Relaxed structures: amorphous Sn39Ga32Zn29 oxide

A learned potential made each cell by melting and quenching, and DFT then relaxed it at 0 K.

A cell of the glass, with its volume free (Ga12O59Sn15Zn11), relaxed in r2SCAN+rVV10:
97
Lattice="10.5056 0 0 0 10.5056 0 0 0 10.5056" pbc="T T T"
O 10.314 7.37 0.029
O 1.852 9.362 0.081
Ga 9.481 1.195 0.413
O 3.093 1.736 0.479
O 9.449 9.81 0.538
Ga 6.664 3.336 0.603
O 4.992 4.374 0.749
Ga 5.804 6.065 0.928
O 0.43 2.061 1.109
O 7.557 7.233 1.062
O 8.166 2.229 1.284
O 6.717 10.282 1.339
O 2.159 4.021 1.538
Sn 0.459 8.79 1.472
O 9.65 5.164 1.614
O 4.786 7.518 1.56
Zn 2.218 0.717 1.997
O 5.718 2.34 2.047
Sn 3.895 3.165 2.088
Zn 0.281 3.739 2.275
Zn 6.255 8.652 2.29
O 3.648 9.857 2.339
O 1.627 7.346 2.358
O 6.815 5.112 2.47
Sn 7.25 1.245 2.755
Sn 8.433 6.309 2.751
O 9.691 7.961 2.924
O 0.884 10.196 2.856
Sn 3.393 7.96 3.036
O 8.789 0.192 3.541
O 3.176 1.666 3.603
O 7.253 7.766 3.801
Ga 4.334 0.046 3.919
O 10.444 2.91 3.944
O 4.413 3.9 3.908
O 4.168 6.328 3.933
Zn 0.072 1.021 4.028
Ga 6.261 4.239 4.081
Ga 0.646 7.073 4.09
O 4.97 8.693 4.14
O 6.121 0.446 4.244
O 7.404 2.747 4.282
O 9.42 5.839 4.433
O 1.319 5.358 4.494
Sn 8.646 8.991 4.618
O 2.264 8.021 4.833
Ga 10.249 4.294 5.114
Sn 3.174 5.049 5.12
O 10.401 8.385 5.346
O 6.502 5.432 5.431
Sn 5.497 7.111 5.357
O 3.518 10.376 5.616
Sn 6.888 1.504 5.845
O 1.026 0.73 5.852
Sn 2.899 1.762 5.872
O 4.959 2.334 5.997
O 2.281 3.582 6.141
O 8.173 10.419 6.127
Sn 1.526 9.288 6.204
O 8.134 7.839 6.388
O 3.892 6.148 6.623
O 9.951 3.923 6.86
O 5.627 8.304 6.936
O 7.222 2.795 7.309
Ga 9.657 7.356 7.31
Ga 7.214 9.208 7.302
Zn 4.438 9.769 7.289
O 0.779 6.574 7.462
O 6.11 0.351 7.667
Zn 1.031 4.658 7.745
O 10.498 9.068 7.849
O 2.614 9.355 7.905
O 3.562 1.488 7.972
Sn 5.256 2.652 8
O 5.335 4.566 8.235
Zn 10.106 0.357 8.265
Zn 8.838 3.199 8.35
Ga 3.863 5.65 8.562
Zn 6.896 5.664 8.638
O 2.63 4.151 8.834
O 8.636 6.619 8.836
O 1.091 1.386 9.072
Zn 1.338 7.8 9.064
O 8.723 1.314 9.208
O 7.51 9.163 9.151
Sn 2.745 0.275 9.462
O 10.476 4.112 9.518
O 2.925 6.878 9.518
O 5.581 6.663 9.658
O 4.599 9.896 9.722
O 5.912 2.106 9.839
Sn 6.457 0.211 9.86
O 7.774 4.397 9.981
Sn 1.621 3.101 10.229
Zn 4.237 8.06 10.19
Ga 9.441 5.447 10.287
Ga 8.596 8.152 10.255

A cell of the glass, with its volume free (Ga12O59Sn15Zn11), relaxed in r2SCAN+rVV10:
97
Lattice="10.5497 0 0 0 10.5497 0 0 0 10.5497" pbc="T T T"
O 2.303 8.189 0.074
Sn 9.283 3.081 0.307
Sn 5.412 3.302 0.278
Ga 8.011 6.188 0.262
O 4.381 10.086 0.261
Sn 6.032 8.987 0.404
Zn 0.445 7.548 0.523
Zn 9.245 10.288 0.539
O 0.671 2.804 0.705
Ga 2.524 9.98 0.76
O 3.457 3.484 0.885
O 9.271 4.923 0.995
O 6.035 4.954 1.196
O 0.422 9.698 1.192
O 1.908 5.81 1.339
O 7.491 9.997 1.332
O 2.496 1.196 1.645
O 8.933 1.59 1.61
O 5.463 1.898 1.785
Zn 3.085 7.245 1.95
O 5.084 7.981 1.933
O 7.615 6.866 1.977
Zn 0.387 5.119 2.278
Zn 0.48 1.792 2.426
O 0.042 7.159 2.436
O 2.665 9.079 2.559
Sn 7.185 1.077 2.664
Ga 3.76 2.075 2.69
Sn 5.819 6.255 2.75
Sn 0.684 9.121 3.116
Ga 8.879 7.154 3.235
O 0.008 3.499 3.274
O 3.925 6.295 3.46
Zn 4.369 9.455 3.624
O 9.274 8.914 3.667
O 6.217 10.172 3.733
O 0.713 0.477 3.799
O 3.796 3.555 3.911
O 6.858 2.625 3.969
O 3.748 0.834 4.144
O 8.547 0.804 4.308
O 6.192 5.23 4.481
O 9.18 5.775 4.547
O 7.235 7.592 4.469
O 1.336 5.476 4.631
Ga 5.49 3.523 4.724
Ga 3.149 5.233 4.749
O 1.129 8.327 4.899
Sn 7.792 9.534 4.868
Sn 10.417 4.182 5.103
Ga 10.411 0.674 5.41
O 3.95 8.597 5.421
Zn 7.957 2.253 5.547
Zn 0.152 6.912 5.639
Sn 7.503 6.124 5.845
Sn 3.417 1.314 6.021
O 10.096 2.423 6.021
Ga 2.291 9.066 6.084
O 4.957 2.726 6.338
O 1.544 0.241 6.403
O 7.841 4.197 6.396
O 9.302 10.061 6.392
O 3.614 5.368 6.546
O 6.76 9.589 6.579
O 2.342 2.814 6.749
O 9.087 7.195 6.816
Ga 5.151 8.713 6.847
O 0.094 4.994 6.993
O 6.139 6.933 7.037
O 4.13 10.464 7.25
O 7.459 1.708 7.375
O 1.496 8.42 7.658
Zn 0.651 3.215 7.816
Sn 3.864 3.818 7.805
Sn 8.012 10.431 7.978
Sn 7.608 3.503 8.278
Sn 9.827 6.278 8.428
Zn 0.843 10.293 8.387
O 4.451 8.056 8.466
O 5.74 4.47 8.588
Ga 5.559 6.397 8.73
O 9.566 3.003 8.869
Sn 2.642 7.355 8.867
O 8.162 5.334 9.027
Zn 4.635 0.382 9.06
O 2.134 3.563 9.142
O 6.52 10.049 9.241
O 9.601 10.44 9.173
O 4.48 2.325 9.256
O 1.086 6.112 9.296
O 3.746 5.725 9.401
O 2.097 0.468 9.667
O 6.514 7.203 10.102
O 9.351 7.415 10.062
O 7.293 2.829 10.203
Ga 2.283 2.137 10.486
Ga 2.411 4.847 10.48

A cell of the glass, with its volume free (Ga14O63Sn15Zn12), relaxed in r2SCAN+rVV10:
104
Lattice="10.7934 0 0 0 10.7934 0 0 0 10.7934" pbc="T T T"
Ga 3.963 7.097 0.044
O 2.45 0.392 0.312
O 5.078 0.989 0.39
O 8.161 1.843 0.368
O 0.208 4.207 0.38
Zn 9.09 3.752 0.747
O 10.737 1.086 0.811
O 5.788 3.786 0.76
O 2.884 2.902 1.035
O 3.092 5.628 1.012
Zn 9.852 8.018 1.019
O 3.44 8.525 1.066
O 0.823 7.27 1.171
O 8.113 7.155 1.321
Sn 8.972 0.253 1.397
Sn 6.429 2.024 1.431
Ga 1.229 5.425 1.363
Ga 1.638 1.548 1.555
Zn 4.763 9.95 1.631
Sn 4.156 4.171 2.021
Ga 2.015 8.505 2.158
O 7.012 0.317 2.436
O 8.023 3.61 2.425
O 9.35 9.32 2.403
O 5.433 5.506 2.801
O 1.165 10.023 2.774
O 5.104 2.498 2.862
Zn 7.529 8.135 2.958
O 0.875 4.976 3.092
O 5.676 8.615 3.094
O 3.8 10.434 3.348
O 1.478 1.915 3.353
Zn 7.269 5.173 3.427
O 9.281 0.958 3.466
Zn 4.509 6.965 3.474
O 2.697 7.534 3.558
Zn 9.227 2.895 3.656
Ga 10.369 9.893 3.896
O 3.352 3.936 4.015
Ga 2.225 0.32 4.123
O 8.287 6.754 4.069
Zn 1.232 6.577 4.28
Sn 7.491 0.347 4.436
Sn 1.396 3.62 4.598
Ga 4.567 9.287 4.623
Sn 4.594 2.512 4.782
O 0.1 8.132 4.801
O 8.669 9.608 4.923
O 10.19 3.602 5.034
O 6.582 2.044 5.061
O 0.666 10.767 5.205
O 6.715 4.765 5.34
O 3.328 1.185 5.426
O 4.862 7.476 5.48
O 6 10.226 5.474
O 1.606 5.32 5.683
Sn 9.082 7.637 5.666
O 3.087 9.274 5.953
Ga 6.108 6.237 6.325
O 1.302 2.533 6.43
Sn 1.063 9.305 6.49
O 4.787 3.307 6.63
O 7.304 7.683 6.626
O 8.57 2.063 6.726
Ga 10.28 2.767 6.73
Sn 6.935 3.289 6.737
O 9.747 6.039 6.749
Ga 6.54 9.341 7.014
O 1.646 7.524 7.214
O 9.98 8.836 7.182
Zn 2.668 1.249 7.304
Ga 0.825 5.846 7.282
Sn 3.672 7.767 7.319
O 4.572 5.941 7.451
Ga 3.709 4.328 7.8
O 7.096 5.17 7.865
O 5.102 8.93 8.046
O 1.635 10.461 8.021
O 7.505 10.36 8.185
O 10.056 3.784 8.319
O 1.993 4.719 8.265
Sn 9.002 5.658 8.628
O 4.028 1.039 8.673
O 6.769 2.721 8.687
Zn 8.186 1.477 8.816
O 9.895 0.617 8.899
Sn 9.196 9.483 8.904
O 0.098 6.151 9.142
O 8.353 7.572 9.171
O 3.056 7.467 9.303
O 1.66 2.214 9.388
Ga 0.806 3.847 9.426
O 4.3 3.784 9.448
Zn 5.022 10.416 9.424
Sn 6.198 4.459 9.719
Zn 1.214 7.637 9.713
Sn 0.906 0.337 9.794
O 0.111 9.173 10.079
Ga 3.612 1.98 10.231
O 8.14 4.857 10.266
O 5.65 6.388 10.359
Sn 7.037 7.878 10.658
O 5.6 9.149 10.766
O 8.37 9.675 10.789

A cell of the glass, with its volume free (Ga12O59Sn15Zn11), relaxed in r2SCAN+rVV10:
97
Lattice="10.6311 0 0 0 10.6311 0 0 0 10.6311" pbc="T T T"
O 6.157 5.268 0.202
Ga 7.706 6.342 0.247
Sn 7.05 3.456 0.326
Zn 6.121 9.026 0.301
O 0.726 2.595 0.429
O 1.427 10.263 0.57
Ga 1.507 6.082 0.756
O 8.335 2.168 1.036
Zn 4.446 4.843 1.036
O 9.346 10.017 1.013
O 7.402 7.845 1.269
O 8.471 5.006 1.358
O 2.046 7.793 1.377
O 6.337 10.624 1.499
Sn 0.359 9.026 1.703
O 5.498 3.321 1.862
O 0.9 4.901 2.02
Sn 8.108 0.579 2.076
Ga 1.09 2.901 2.207
O 4.99 8.435 2.177
O 10.041 7.456 2.455
Ga 9.762 4.931 2.65
O 3.737 0.406 2.669
O 2.828 3.34 2.705
O 4.04 5.864 2.663
Ga 3.377 7.618 2.722
Ga 6.643 7.717 2.903
Ga 5.368 10.135 3.043
O 10.094 3.12 3.166
Sn 4.388 2.233 3.326
Zn 6.054 4.651 3.271
O 1.104 1.283 3.463
O 0.831 9.314 3.676
O 6.067 1.262 3.891
O 6.864 9.295 3.927
O 8.776 0.656 3.968
O 6.599 6.324 3.992
O 2.009 6.811 3.987
Sn 3 4.926 4.139
O 7.566 3.738 4.183
Sn 2.389 10.545 4.195
O 3.626 8.87 4.262
O 9.826 5.622 4.357
Sn 0.064 7.41 4.399
O 4.723 3.785 4.553
Sn 10.31 1.9 4.754
Zn 8.069 5.479 4.97
O 3.526 1.288 5.148
O 1.529 4.155 5.204
Sn 6.967 2.368 5.419
O 9.089 8.132 5.483
Sn 8.048 9.87 5.503
O 3.866 6.078 5.57
Sn 2.919 7.816 5.864
O 9.849 0.148 6.229
O 9.09 2.73 6.242
O 2.206 9.893 6.249
O 0.967 7.631 6.259
O 1.089 1.855 6.44
O 7.136 0.714 6.489
Zn 5.505 6.142 6.484
O 7.343 5.808 6.706
O 7.009 8.689 6.916
Zn 0.405 9.436 7.035
Sn 3.044 0.961 7.127
O 6.449 3.206 7.14
Sn 1.652 3.895 7.14
O 4.373 7.877 7.282
O 9.806 5.86 7.523
Sn 8.439 7.346 7.506
Ga 10.09 1.69 7.557
O 3.393 2.932 7.651
Zn 8.363 4.321 7.65
O 4.755 0.187 7.785
O 2.071 5.68 7.893
Ga 5.588 9.175 8.126
Ga 5.037 3.615 8.28
O 4.945 5.421 8.281
Zn 6.415 1.144 8.44
O 0.258 3.255 8.392
O 9.947 8.512 8.381
Ga 0.54 6.771 8.471
O 2.127 0.502 8.871
Sn 3.613 6.725 8.968
O 1.988 7.944 8.99
O 9.884 0.724 9.102
O 7.684 7.3 9.337
O 6.91 10.059 9.317
O 8.381 3.908 9.494
O 5.732 2.563 9.646
Zn 8.824 9.716 9.599
O 4.573 8.511 9.752
Zn 2.754 9.507 9.892
Ga 0.8 1.032 10.112
Zn 10.231 4.038 10.099
O 0.154 5.982 10.16
O 3.098 5.58 10.556
